Relaxed surfaces of NbAlCa2O6 (R3)

Miller indices refer to the conventional cell with roughly a = 5.2 Å, c = 15.2 Å. A slab's termination, or an adsorbate's site, needn't be the most stable one. Unless it was free, the lattice is the bulk crystal's, which may come from another functional.

A (0001) slab (3 Al, 6 Ca, 3 Nb and 18 O atoms), relaxed in r2SCAN with the first 10 atoms held:
30
Lattice="5.2715 0 0 -2.6357 4.5652 0 0 0 29.1683" pbc="T T F"
Ca 0 3.043 12.532
O 1.53 0.203 13.523
O 4.331 1.223 13.523
O 2.047 3.139 13.523
Nb 2.636 1.522 14.423
Al 0 0 14.815
O 3.659 0.307 15.737
O 1.072 1.243 15.737
O 3.176 3.016 15.737
Ca 0 3.043 16.636
Ca 0 0 7.852
O 2.083 0.067 8.443
O 4.172 1.77 8.443
O 1.653 2.728 8.443
Nb 0 3.043 9.414
Al 2.636 1.522 9.665
O 1.013 1.779 10.655
O -1.602 2.798 10.655
O 0.589 4.553 10.655
Ca 0 0 11.682
Ca 2.636 1.522 17.589
O -0.592 1.6 18.542
O 1.546 3.253 18.542
O -0.954 4.278 18.542
Nb 0 0 19.583
Al 0 3.043 19.737
O 0.557 1.541 20.733
O -1.58 3.312 20.733
O 1.023 4.277 20.733
Ca 2.636 1.522 21.365

A (2-1-13) slab (5 Al, 10 Ca, 5 Nb and 30 O atoms), relaxed in r2SCAN with the first 16 atoms held:
50
Lattice="5.8723 0 0 2.3661 8.8186 0 0 0 26.2627" pbc="T T F"
O 3.876 0.218 11.168
O 4.838 3.718 11.211
Ca 1.149 2.843 11.751
Ca 7.025 5.993 12.178
O 3.419 5.174 12.646
O 4.412 8.579 12.792
Al 3.89 0.532 13.024
O 5.323 1.752 13.074
O 2.89 2.277 13.103
Nb 4.344 3.561 13.206
O 6.242 4.31 13.502
O 7.204 7.809 13.545
Ca 3.515 6.935 14.085
Ca 1.153 1.266 14.512
O 3.419 0.448 14.979
O 4.412 3.852 15.125
O 5.812 0.996 8.02
O 6.084 4.122 7.953
Ca 5.189 6.286 7.979
O 7.471 6.321 8.064
O 2.488 2.625 8.301
Al 1.562 1.142 8.55
Nb 1.865 4.542 8.66
O 4.925 8.469 8.754
Ca 4.669 2.722 8.944
O 3.812 4.941 8.983
Ca 7.403 8.21 9.339
O 1.141 1.055 10.346
O 1.806 4.532 10.521
O 5.389 6.471 10.635
Al 3.931 5.321 10.777
O 2.963 7.018 10.821
Nb 4.482 8.28 10.874
Al 6.163 4.705 15.24
O 1.778 5.815 15.419
Nb 6.713 7.672 15.506
O 5.232 6.332 15.604
O 2.719 8.374 15.727
O 0.986 3.159 15.89
Ca 3.776 1.801 16.919
Ca 3.412 5.227 16.938
O 1.83 1.073 17.343
O 6.821 8.104 17.391
Al 2.863 8.689 17.555
Nb 0.919 2.902 17.766
O 5.682 4.488 17.942
O 2.609 3.494 18.227
O 3.534 7.188 18.233
O 5.547 1.485 18.288
Ca 5.602 6.703 18.561

A (10-14) slab (4 Al, 8 Ca, 4 Nb and 24 O atoms), relaxed in r2SCAN with the first 18 atoms held:
40
Lattice="5.2715 0 0 0 7.8913 0 0 0 26.1054" pbc="T T F"
O 4.683 7.543 10.917
O 1.024 3.245 11.011
Nb 0 1.472 11.251
Ca 0 5.228 11.481
Ca 2.636 6.986 11.741
Al 2.636 2.895 11.918
O 1.695 1.129 12.136
O 3.176 4.677 12.192
O 4.166 1.916 12.785
O 1.072 6.044 13.321
O 2.047 3.173 13.822
O 3.659 6.766 13.916
Nb 2.636 4.993 14.156
Ca 2.636 0.858 14.386
Ca 0 2.616 14.647
Al 0 6.416 14.823
O 4.331 4.65 15.041
O 0.541 0.307 15.098
O 1.003 6.753 7.636
O 2.218 4.009 7.999
O 3.517 7.6 8.172
Nb 2.467 5.874 8.428
Ca 2.568 1.65 8.609
Ca 0.04 3.579 8.881
Al 5.1 7.247 8.968
O 0.462 1.168 9.195
O 4.339 5.518 9.218
O 1.587 6.099 10.029
O 3.7 2.508 10.386
O 1.531 5.483 15.68
O 3.737 1.768 16.08
O 1.033 2.466 16.71
O 4.71 6.687 16.938
Nb 0.021 0.706 17.134
Ca 5.089 4.236 17.28
Al 2.697 2.187 17.519
Ca 2.591 6.2 17.572
O 1.752 0.442 17.903
O 2.961 3.943 17.953
O 4.186 1.39 18.448

A (01-12) slab (3 Al, 6 Ca, 3 Nb and 18 O atoms), relaxed in r2SCAN with the first 10 atoms held:
30
Lattice="5.2715 0 0 0 5.8723 0 0 0 25.4801" pbc="T T F"
O 3.176 1.509 11.414
O 4.331 4.559 11.8
Ca 0 2.293 11.857
Nb 2.636 5.484 12.011
O 1.53 4.03 12.672
O 1.072 0.591 12.931
Al 0 5.03 13.515
Ca 2.636 2.289 13.634
O 3.659 0.105 13.731
O 4.683 3.186 14.066
O 1.238 0.889 7.382
O 0.444 3.76 7.491
Ca 2.473 4.821 7.832
Nb 0.074 2.057 8.16
O 3.986 0.592 8.613
O 3.587 3.023 8.952
Al 2.742 1.531 9.678
Ca 5.123 4.781 9.697
O 1.024 2.278 9.779
O 2.014 5.58 10.06
O 0.532 5.052 15.287
O 1.73 2.22 15.578
Ca 2.671 5.756 15.938
Nb 0.039 3.174 15.985
O 4.273 1.615 16.524
O 3.755 4.016 16.973
Al 2.593 2.553 17.185
O 1.157 3.721 17.504
Ca 0.157 5.842 17.777
O 2.081 1.024 17.92
